Relaxed crystal structures

Na3Bi3O8 (C2/m), relaxed in r2SCAN:
{"group": "C2/m", "cell": {"a": 12.118, "b": 6.637, "c": 6.85, "beta": 125.59}, "sites": [["Bi", "2a", 0, 0, 0], ["Bi", "4e", 0.25, 0.25, 0], ["Na", "2b", 0, 0.5, 0], ["Na", "2c", 0, 0, 0.5], ["Na", "2d", 0, 0.5, 0.5], ["O", "4i", 0.2467, 0, 0.2073], ["O", "4i", 0.753, 0, 0.2015], ["O", "8j", 0.4592, 0.2543, 0.2013]]}

Na2BiO3 (C2), relaxed in r2SCAN:
{"group": "C2", "cell": {"a": 5.893, "b": 10.21, "c": 5.84, "beta": 109.96}, "sites": [["Bi", "2a", 0, 0.1667, 0], ["Bi", "2a", 0, 0.8324, 0], ["Na", "2a", 0, 0.4992, 0], ["Na", "2b", 0, 0.0072, 0.5], ["Na", "2b", 0, 0.3377, 0.5], ["Na", "2b", 0, 0.6591, 0.5], ["O", "4c", 0.2167, 0.0154, 0.2254], ["O", "4c", 0.2316, 0.3127, 0.2249], ["O", "4c", 0.7746, 0.1716, 0.2175]]}

Na7Bi3O10 (C2), relaxed in r2SCAN:
{"group": "C2", "cell": {"a": 5.835, "b": 16.83, "c": 5.805, "beta": 109.25}, "sites": [["Bi", "2a", 0, 0, 0], ["Bi", "2a", 0, 0.1988, 0], ["Bi", "2a", 0, 0.801, 0], ["Na", "2a", 0, 0.405, 0], ["Na", "2a", 0, 0.5964, 0], ["Na", "2b", 0, 0.1004, 0.5], ["Na", "2b", 0, 0.3068, 0.5], ["Na", "2b", 0, 0.5009, 0.5], ["Na", "2b", 0, 0.693, 0.5], ["Na", "2b", 0, 0.9062, 0.5], ["O", "4c", 0.2134, 0.1027, 0.2161], ["O", "4c", 0.2288, 0.9116, 0.2332], ["O", "4c", 0.2343, 0.2844, 0.2281], ["O", "4c", 0.284, 0.5019, 0.2154], ["O", "4c", 0.2708, 0.7044, 0.2174]]}

NaBa4Bi3O11 (I4mm), relaxed in r2SCAN:
{"group": "I4mm", "cell": {"a": 8.695, "c": 8.376}, "sites": [["Na", "2a", 0, 0, 0.005], ["Bi", "2a", 0, 0, 0.5256], ["Bi", "4b", 0, 0.5, -0.0009], ["Ba", "8c", 0.2319, 0.2319, 0.2473], ["O", "2a", 0, 0, 0.2808], ["O", "8d", 0.2636, 0, -0.0019], ["O", "8d", 0.2569, 0, 0.504], ["O", "4b", 0, 0.5, 0.2494]]}

Na7Bi3O10 (P-1), relaxed in r2SCAN:
{"group": "P-1", "cell": {"a": 5.742, "b": 5.812, "c": 8.867, "alpha": 110.98, "beta": 80.16, "gamma": 79.79}, "sites": [["Bi", "1a", 0, 0, 0], ["Bi", "2i", 0.481, 0.4028, 0.3002], ["Na", "2i", -0.0079, 0.812, 0.5942], ["Na", "2i", 0.5008, 0.2102, 0.8968], ["Na", "2i", -0.0229, 0.6161, 0.2173], ["Na", "1f", 0.5, 0, 0.5], ["O", "2i", 0.2496, 0.2104, 0.1641], ["O", "2i", 0.7071, 0.5894, 0.463], ["O", "2i", 0.7236, 0.397, 0.086], ["O", "2i", 0.7287, 0.0433, 0.2473], ["O", "2i", 0.2667, 0.7564, 0.3445]]}

Na7Bi3O10 (C2), relaxed in r2SCAN:
{"group": "C2", "cell": {"a": 5.842, "b": 16.629, "c": 5.782, "beta": 109.34}, "sites": [["Bi", "2a", 0, 0, 0], ["Bi", "2a", 0, 0.2037, 0], ["Bi", "2b", 0, 0.8922, 0.5], ["Na", "2a", 0, 0.397, 0], ["Na", "2a", 0, 0.5994, 0], ["Na", "2a", 0, 0.793, 0], ["Na", "2b", 0, 0.1017, 0.5], ["Na", "2b", 0, 0.2942, 0.5], ["Na", "2b", 0, 0.5043, 0.5], ["Na", "2b", 0, 0.6924, 0.5], ["O", "4c", 0.2168, 0.0953, 0.2121], ["O", "4c", 0.2254, 0.9137, 0.2384], ["O", "4c", 0.2359, 0.288, 0.241], ["O", "4c", 0.29, 0.4905, 0.2409], ["O", "4c", 0.2833, 0.6969, 0.2166]]}
